Relaxed structures from a DFT study of the reaction SiHCl3(g) + H* → SiHCl2* + HCl(g) (exchange with a surface group; the two bonds swap partners) at a surface Ge atom next to Si on H-covered Si(001)-2×1

They can include metastable forms and reference structures, such as a clean host or a free molecule. Learned potentials proposed many of the starting structures, and made any amorphous part.

A slab (Cl3GeH49Si112), relaxed in r2SCAN+rVV10 with the first 64 atoms held:
165
Lattice="15.3748 0 0 0 15.3748 0 0 0 27.5" pbc="T T F"
H 1.922 0.789 6
H 5.766 0.789 6
H 9.609 0.789 6
H 13.453 0.789 6
H 1.922 3.055 6
H 5.766 3.055 6
H 9.609 3.055 6
H 13.453 3.055 6
H 1.922 4.633 6
H 5.766 4.633 6
H 9.609 4.633 6
H 13.453 4.633 6
H 1.922 6.899 6
H 5.766 6.899 6
H 9.609 6.899 6
H 13.453 6.899 6
H 1.922 8.476 6
H 5.766 8.476 6
H 9.609 8.476 6
H 13.453 8.476 6
H 1.922 10.742 6
H 5.766 10.742 6
H 9.609 10.742 6
H 13.453 10.742 6
H 1.922 12.32 6
H 5.766 12.32 6
H 9.609 12.32 6
H 13.453 12.32 6
H 1.922 14.586 6
H 5.766 14.586 6
H 9.609 14.586 6
H 13.453 14.586 6
Si 1.922 1.922 6.968
Si 5.766 1.922 6.968
Si 9.609 1.922 6.968
Si 13.453 1.922 6.968
Si 1.922 5.766 6.968
Si 5.766 5.766 6.968
Si 9.609 5.766 6.968
Si 13.453 5.766 6.968
Si 1.922 9.609 6.968
Si 5.766 9.609 6.968
Si 9.609 9.609 6.968
Si 13.453 9.609 6.968
Si 1.922 13.453 6.968
Si 5.766 13.453 6.968
Si 9.609 13.453 6.968
Si 13.453 13.453 6.968
Si 0 1.922 8.327
Si 3.844 1.922 8.327
Si 7.687 1.922 8.327
Si 11.531 1.922 8.327
Si 0 5.766 8.327
Si 3.844 5.766 8.327
Si 7.687 5.766 8.327
Si 11.531 5.766 8.327
Si 0 9.609 8.327
Si 3.844 9.609 8.327
Si 7.687 9.609 8.327
Si 11.531 9.609 8.327
Si 0 13.453 8.327
Si 3.844 13.453 8.327
Si 7.687 13.453 8.327
Si 11.531 13.453 8.327
Si 3.876 0 9.684
Si 7.654 0 9.684
Si 11.565 0 9.684
Si 15.342 0 9.684
Si 3.877 3.843 9.684
Si 7.655 3.844 9.685
Si 11.564 3.843 9.683
Si 15.343 3.843 9.683
Si 3.877 7.687 9.685
Si 7.654 7.687 9.685
Si 11.561 7.687 9.686
Si 15.342 7.687 9.684
Si 3.877 11.531 9.684
Si 7.655 11.531 9.685
Si 11.564 11.532 9.682
Si 15.343 11.532 9.682
Si 1.922 -0.001 10.958
Si 9.61 0 10.957
Si 1.923 3.843 10.958
Si 9.61 3.843 10.958
Si 1.922 7.687 10.96
Si 9.606 7.687 10.963
Si 1.922 11.532 10.956
Si 9.611 11.532 10.958
Si 5.765 -0.001 11.125
Si 13.453 0 11.126
Si 5.765 3.844 11.127
Si 13.454 3.84 11.121
Si 5.766 7.687 11.129
Si 13.452 7.687 11.125
Si 5.765 11.532 11.126
Si 13.454 11.535 11.12
Si 1.921 1.921 12.273
Si 9.61 1.921 12.273
Si 1.922 5.764 12.275
Si 9.608 5.763 12.279
Si 1.92 9.612 12.272
Si 9.608 9.612 12.277
Si 1.922 13.453 12.275
Si 9.609 13.453 12.274
Si 5.765 1.921 12.526
Si 13.453 1.922 12.528
Si 5.763 5.765 12.533
Si 13.453 5.759 12.52
Si 5.763 9.611 12.53
Si 13.453 9.616 12.519
Si 5.765 13.453 12.529
Si 13.453 13.453 12.527
Si 0.11 1.922 13.768
Si 3.734 1.921 13.765
Si 7.797 1.916 13.764
Si 11.422 1.921 13.768
Si 7.795 5.743 13.771
Si 0.105 5.76 13.763
Si 3.732 5.764 13.774
Si 11.428 5.758 13.765
Si 0.104 9.615 13.76
Si 3.731 9.612 13.768
Si 7.795 9.633 13.767
Si 11.428 9.617 13.763
Si 0.109 13.453 13.767
Si 3.734 13.452 13.769
Si 7.797 13.457 13.767
Si 11.422 13.453 13.767
Si 0.717 0 14.987
Si 3.126 0 14.987
Si 8.406 0 14.987
Si 10.814 0 14.987
Si 0.717 3.843 14.989
Si 3.126 3.839 14.989
Si 8.403 3.829 14.991
Si 10.812 3.841 14.991
Si 0.697 7.688 14.975
Si 3.099 7.691 14.974
Ge 8.426 7.689 15.013
Si 10.867 7.688 14.983
Si 0.715 11.531 14.987
Si 3.124 11.531 14.991
Si 8.405 11.543 14.993
Si 10.814 11.534 14.989
H 0.181 0 16.381
H 3.662 0.003 16.381
H 7.869 0.001 16.38
H 11.35 0 16.381
H 0.181 3.844 16.383
H 3.667 3.829 16.381
H 7.862 3.825 16.383
H 11.35 3.841 16.384
H 0.17 7.689 16.372
H 3.593 7.709 16.38
H 11.405 7.689 16.375
H 0.177 11.529 16.38
H 3.66 11.529 16.384
H 7.868 11.539 16.386
H 11.353 11.534 16.382
H 7.919 7.701 16.46
H 5.729 6.18 16.626
Si 5.703 6.536 18.051
Cl 5.73 8.556 18.282
Cl 4.015 5.791 18.901
Cl 7.327 5.736 18.971

A slab (Cl3GeH49Si112), relaxed in r2SCAN+rVV10 with the first 64 atoms held:
165
Lattice="15.3748 0 0 0 15.3748 0 0 0 27.5" pbc="T T F"
H 1.922 0.789 6
H 5.766 0.789 6
H 9.609 0.789 6
H 13.453 0.789 6
H 1.922 3.055 6
H 5.766 3.055 6
H 9.609 3.055 6
H 13.453 3.055 6
H 1.922 4.633 6
H 5.766 4.633 6
H 9.609 4.633 6
H 13.453 4.633 6
H 1.922 6.899 6
H 5.766 6.899 6
H 9.609 6.899 6
H 13.453 6.899 6
H 1.922 8.476 6
H 5.766 8.476 6
H 9.609 8.476 6
H 13.453 8.476 6
H 1.922 10.742 6
H 5.766 10.742 6
H 9.609 10.742 6
H 13.453 10.742 6
H 1.922 12.32 6
H 5.766 12.32 6
H 9.609 12.32 6
H 13.453 12.32 6
H 1.922 14.586 6
H 5.766 14.586 6
H 9.609 14.586 6
H 13.453 14.586 6
Si 1.922 1.922 6.968
Si 5.766 1.922 6.968
Si 9.609 1.922 6.968
Si 13.453 1.922 6.968
Si 1.922 5.766 6.968
Si 5.766 5.766 6.968
Si 9.609 5.766 6.968
Si 13.453 5.766 6.968
Si 1.922 9.609 6.968
Si 5.766 9.609 6.968
Si 9.609 9.609 6.968
Si 13.453 9.609 6.968
Si 1.922 13.453 6.968
Si 5.766 13.453 6.968
Si 9.609 13.453 6.968
Si 13.453 13.453 6.968
Si 0 1.922 8.327
Si 3.844 1.922 8.327
Si 7.687 1.922 8.327
Si 11.531 1.922 8.327
Si 0 5.766 8.327
Si 3.844 5.766 8.327
Si 7.687 5.766 8.327
Si 11.531 5.766 8.327
Si 0 9.609 8.327
Si 3.844 9.609 8.327
Si 7.687 9.609 8.327
Si 11.531 9.609 8.327
Si 0 13.453 8.327
Si 3.844 13.453 8.327
Si 7.687 13.453 8.327
Si 11.531 13.453 8.327
Si 3.876 0 9.683
Si 7.654 0 9.683
Si 11.566 0.001 9.682
Si 15.342 0 9.684
Si 3.876 3.843 9.683
Si 7.655 3.844 9.684
Si 11.566 3.843 9.682
Si 15.343 3.843 9.683
Si 3.877 7.688 9.685
Si 7.654 7.688 9.685
Si 11.561 7.688 9.687
Si 15.341 7.688 9.685
Si 3.876 11.531 9.684
Si 7.655 11.531 9.685
Si 11.564 11.53 9.685
Si 15.342 11.531 9.684
Si 1.922 0 10.958
Si 9.611 0.002 10.953
Si 1.922 3.844 10.958
Si 9.612 3.842 10.955
Si 1.921 7.688 10.959
Si 9.606 7.689 10.964
Si 1.922 11.531 10.959
Si 9.61 11.529 10.961
Si 5.764 0.001 11.123
Si 13.454 0.001 11.125
Si 5.764 3.841 11.123
Si 13.455 3.842 11.124
Si 5.766 7.688 11.129
Si 13.451 7.688 11.128
Si 5.765 11.531 11.125
Si 13.453 11.531 11.125
Si 1.922 1.922 12.274
Si 9.61 1.921 12.273
Si 1.922 5.766 12.274
Si 9.611 5.761 12.272
Si 1.921 9.609 12.275
Si 9.604 9.61 12.286
Si 1.922 13.453 12.274
Si 9.613 13.456 12.267
Si 5.765 1.921 12.527
Si 13.454 1.922 12.527
Si 5.761 5.761 12.524
Si 13.455 5.763 12.526
Si 5.763 9.612 12.532
Si 13.451 9.611 12.529
Si 5.763 13.455 12.523
Si 13.455 13.454 12.526
Si 0.11 1.922 13.768
Si 3.734 1.922 13.768
Si 7.797 1.916 13.765
Si 11.422 1.921 13.766
Si 7.794 5.736 13.752
Si 0.109 5.765 13.768
Si 3.733 5.765 13.769
Si 11.425 5.76 13.766
Si 0.108 9.61 13.769
Si 3.732 9.61 13.77
Si 7.789 9.631 13.78
Si 11.422 9.612 13.775
Si 0.11 13.453 13.768
Si 3.734 13.454 13.768
Si 7.797 13.465 13.753
Si 11.423 13.457 13.763
Si 0.718 0 14.988
Si 3.126 0 14.988
Si 8.406 -0.001 14.985
Si 10.814 0 14.987
Si 0.717 3.843 14.988
Si 3.126 3.843 14.988
Si 8.404 3.832 14.987
Si 10.812 3.84 14.989
Si 0.717 7.687 14.988
Si 3.126 7.687 14.989
Ge 8.4 7.671 15.017
Si 10.847 7.681 14.994
Si 0.717 11.532 14.988
Si 3.125 11.533 14.988
Si 10.813 11.541 14.988
Si 8.403 11.558 14.983
H 0.182 0 16.381
H 3.662 0 16.381
H 11.35 -0.001 16.38
H 0.181 3.843 16.381
H 3.662 3.844 16.382
H 7.864 3.841 16.379
H 11.349 3.84 16.382
H 7.842 7.631 16.447
H 0.181 7.686 16.381
H 3.661 7.687 16.383
H 11.388 7.678 16.386
H 0.181 11.532 16.381
H 3.661 11.534 16.382
H 11.349 11.549 16.382
H 7.859 11.593 16.373
H 7.867 15.366 16.378
H 9.501 9.639 17.165
Si 9.096 9.671 18.575
Cl 7.07 9.644 18.72
Cl 9.811 11.368 19.427
Cl 9.861 8.043 19.515

A slab (Cl2GeH48Si112), relaxed in r2SCAN+rVV10 with the first 64 atoms held:
163
Lattice="15.3748 0 0 0 15.3748 0 0 0 27.5" pbc="T T F"
H 1.922 0.789 6
H 5.766 0.789 6
H 9.609 0.789 6
H 13.453 0.789 6
H 1.922 3.055 6
H 5.766 3.055 6
H 9.609 3.055 6
H 13.453 3.055 6
H 1.922 4.633 6
H 5.766 4.633 6
H 9.609 4.633 6
H 13.453 4.633 6
H 1.922 6.899 6
H 5.766 6.899 6
H 9.609 6.899 6
H 13.453 6.899 6
H 1.922 8.476 6
H 5.766 8.476 6
H 9.609 8.476 6
H 13.453 8.476 6
H 1.922 10.742 6
H 5.766 10.742 6
H 9.609 10.742 6
H 13.453 10.742 6
H 1.922 12.32 6
H 5.766 12.32 6
H 9.609 12.32 6
H 13.453 12.32 6
H 1.922 14.586 6
H 5.766 14.586 6
H 9.609 14.586 6
H 13.453 14.586 6
Si 1.922 1.922 6.968
Si 5.766 1.922 6.968
Si 9.609 1.922 6.968
Si 13.453 1.922 6.968
Si 1.922 5.766 6.968
Si 5.766 5.766 6.968
Si 9.609 5.766 6.968
Si 13.453 5.766 6.968
Si 1.922 9.609 6.968
Si 5.766 9.609 6.968
Si 9.609 9.609 6.968
Si 13.453 9.609 6.968
Si 1.922 13.453 6.968
Si 5.766 13.453 6.968
Si 9.609 13.453 6.968
Si 13.453 13.453 6.968
Si 0 1.922 8.327
Si 3.844 1.922 8.327
Si 7.687 1.922 8.327
Si 11.531 1.922 8.327
Si 0 5.766 8.327
Si 3.844 5.766 8.327
Si 7.687 5.766 8.327
Si 11.531 5.766 8.327
Si 0 9.609 8.327
Si 3.844 9.609 8.327
Si 7.687 9.609 8.327
Si 11.531 9.609 8.327
Si 0 13.453 8.327
Si 3.844 13.453 8.327
Si 7.687 13.453 8.327
Si 11.531 13.453 8.327
Si 3.876 0 9.684
Si 7.654 0 9.684
Si 11.565 -0.001 9.683
Si 15.343 0 9.684
Si 3.878 3.844 9.685
Si 7.655 3.844 9.686
Si 11.567 3.842 9.68
Si 15.346 3.844 9.684
Si 3.877 7.687 9.686
Si 7.653 7.687 9.686
Si 11.561 7.688 9.686
Si 15.342 7.687 9.684
Si 3.876 11.531 9.684
Si 7.653 11.531 9.685
Si 11.561 11.531 9.683
Si 15.342 11.533 9.681
Si 1.922 0.003 10.959
Si 1.925 3.847 10.961
Si 9.614 3.838 10.954
Si 1.922 7.687 10.96
Si 9.606 7.684 10.964
Si 1.92 11.535 10.956
Si 9.607 11.529 10.959
Si 9.611 15.372 10.955
Si 5.764 0.001 11.126
Si 13.454 0.001 11.125
Si 5.765 3.846 11.13
Si 13.456 3.84 11.12
Si 5.766 7.685 11.132
Si 13.451 7.687 11.124
Si 5.764 11.531 11.128
Si 13.452 11.537 11.118
Si 1.924 1.924 12.275
Si 9.614 1.918 12.27
Si 1.928 5.767 12.281
Si 9.615 5.756 12.273
Si 1.916 9.613 12.27
Si 9.602 9.608 12.28
Si 1.921 13.455 12.274
Si 9.609 13.452 12.273
Si 5.765 1.922 12.529
Si 13.455 1.922 12.526
Si 5.761 5.766 12.54
Si 13.455 5.759 12.518
Si 5.756 9.608 12.533
Si 13.451 9.617 12.514
Si 5.763 13.454 12.529
Si 13.453 13.454 12.525
Si 0.11 1.924 13.767
Si 3.735 1.926 13.772
Si 7.8 1.916 13.76
Si 11.424 1.922 13.766
Si 7.803 5.731 13.76
Si 0.105 5.762 13.762
Si 3.733 5.774 13.791
Si 11.431 5.752 13.764
Si 0.099 9.617 13.758
Si 3.722 9.613 13.768
Si 7.787 9.634 13.775
Si 11.427 9.619 13.757
Si 0.108 13.456 13.766
Si 3.732 13.456 13.769
Si 7.796 13.459 13.766
Si 11.422 13.455 13.765
Si 0.716 0.002 14.987
Si 3.125 0.003 14.989
Si 8.407 0.002 14.986
Si 10.815 0.001 14.986
Si 0.715 3.845 14.989
Si 3.124 3.845 14.998
Si 8.409 3.822 14.995
Si 10.816 3.838 14.995
Si 0.691 7.692 14.973
Si 3.092 7.701 14.991
Ge 8.429 7.68 15.01
Si 10.876 7.689 14.976
Si 0.711 11.533 14.985
Si 3.12 11.535 14.988
Si 8.407 11.547 14.995
Si 10.816 11.534 14.988
H 0.179 0.001 16.38
H 3.659 0 16.383
H 7.87 0.003 16.378
H 11.352 -0.001 16.379
H 0.174 3.845 16.38
H 3.653 3.837 16.393
H 7.867 3.803 16.382
H 11.358 3.836 16.386
H 0.153 7.694 16.366
H 3.576 7.738 16.399
H 11.415 7.7 16.366
H 0.173 11.531 16.378
H 3.655 11.531 16.382
H 7.872 11.547 16.389
H 11.355 11.532 16.38
Cl 5.946 6.257 17.203
Si 7.674 7.377 17.234
H 7.387 8.59 18.029
Cl 9.101 6.304 18.257
